Relaxed surfaces of MgCuNi (Imma)

Miller indices refer to the conventional cell with roughly a = 4.9 Å, b = 4.9 Å, c = 6.9 Å. A slab's termination, or an adsorbate's site, needn't be the most stable one. Unless it was free, the lattice is the bulk crystal's, which may come from another functional.

A (101) slab (4 Cu, 4 Mg and 4 Ni atoms), relaxed in RPBE with the first 6 atoms held:
12
Lattice="4.9241 0 0 2.462 4.2945 0 0 0 20.9221" pbc="T T F"
Cu 2.475 2.821 5.983
Cu 4.911 2.821 5.983
Ni 3.693 0.694 6.085
Mg 1.231 0.678 7.448
Ni 6.155 3.518 7.945
Mg 3.693 2.063 8.442
Ni 1.231 2.056 9.98
Cu 2.462 4.196 9.981
Cu 4.924 4.196 9.981
Mg 3.693 2.05 11.493
Ni 1.231 0.655 11.976
Mg 6.155 3.461 12.422

A (101) slab (4 Cu, 4 Mg and 4 Ni atoms), relaxed in RPBE with the first 6 atoms held:
12
Lattice="4.9241 0 0 2.462 4.2945 0 0 0 20.9221" pbc="T T F"
Mg 6.155 3.465 6.004
Ni 1.231 0.657 6.445
Mg 3.693 2.053 6.929
Ni 1.231 2.056 8.442
Cu 2.462 4.203 8.442
Cu 4.924 4.203 8.442
Mg 3.693 2.062 9.975
Ni 6.155 3.511 10.457
Mg 1.231 0.688 11.088
Ni 3.693 0.694 12.336
Cu 2.474 2.826 12.443
Cu 4.913 2.826 12.443

A (101) slab with H added as an adsorbate (8 Cu, 1 H, 8 Mg and 8 Ni atoms), relaxed in RPBE with the first 12 atoms held:
25
Lattice="2.462 4.2945 0 -7.3861 4.2945 0 0 0 20.9221" pbc="T T F"
Mg -3.693 3.465 6.004
Mg 1.231 3.465 6.004
Ni -6.155 4.951 6.445
Ni -1.231 4.951 6.445
Mg -1.231 2.053 6.929
Mg -3.693 6.348 6.929
Cu -4.924 4.203 8.442
Cu -2.462 4.203 8.442
Cu 0 4.203 8.442
Ni -6.155 6.351 8.442
Ni -1.231 6.351 8.442
Cu -4.924 8.498 8.442
Mg -1.229 2.069 9.972
Mg -3.691 6.358 9.981
Ni -3.723 3.505 10.468
Ni 1.264 3.506 10.463
Mg -6.148 4.993 11.091
Mg -1.235 4.994 11.081
Ni -3.687 5.025 12.35
Ni 1.225 5.008 12.314
Cu -2.444 2.849 12.411
Cu -0.013 2.843 12.425
Cu -4.924 7.147 12.503
Cu -2.457 7.149 12.486
H -3.677 6.31 13.429

A (101) slab with H added as an adsorbate (8 Cu, 1 H, 8 Mg and 8 Ni atoms), relaxed in RPBE with the first 12 atoms held:
25
Lattice="2.462 4.2945 0 -7.3861 4.2945 0 0 0 20.9221" pbc="T T F"
Cu -2.449 2.821 5.983
Cu -0.013 2.821 5.983
Cu -4.911 7.115 5.983
Cu -2.475 7.115 5.983
Ni -3.693 4.988 6.085
Ni 1.231 4.988 6.085
Mg -6.155 4.973 7.448
Mg -1.231 4.973 7.448
Ni -3.693 3.518 7.945
Ni 1.231 3.518 7.945
Mg -1.231 2.063 8.442
Mg -3.693 6.358 8.442
Cu -4.921 8.526 9.927
Cu -4.918 4.222 9.969
Cu -2.459 4.203 9.982
Cu 0.011 4.206 9.992
Ni -6.133 6.367 10.043
Ni -1.24 6.364 9.999
Mg -1.215 2.076 11.511
Mg -3.7 6.356 11.498
Ni -6.204 4.815 12.002
Ni -1.23 4.952 11.976
Mg -3.718 3.479 12.432
Mg 1.28 3.476 12.446
H -4.064 8.004 13.096
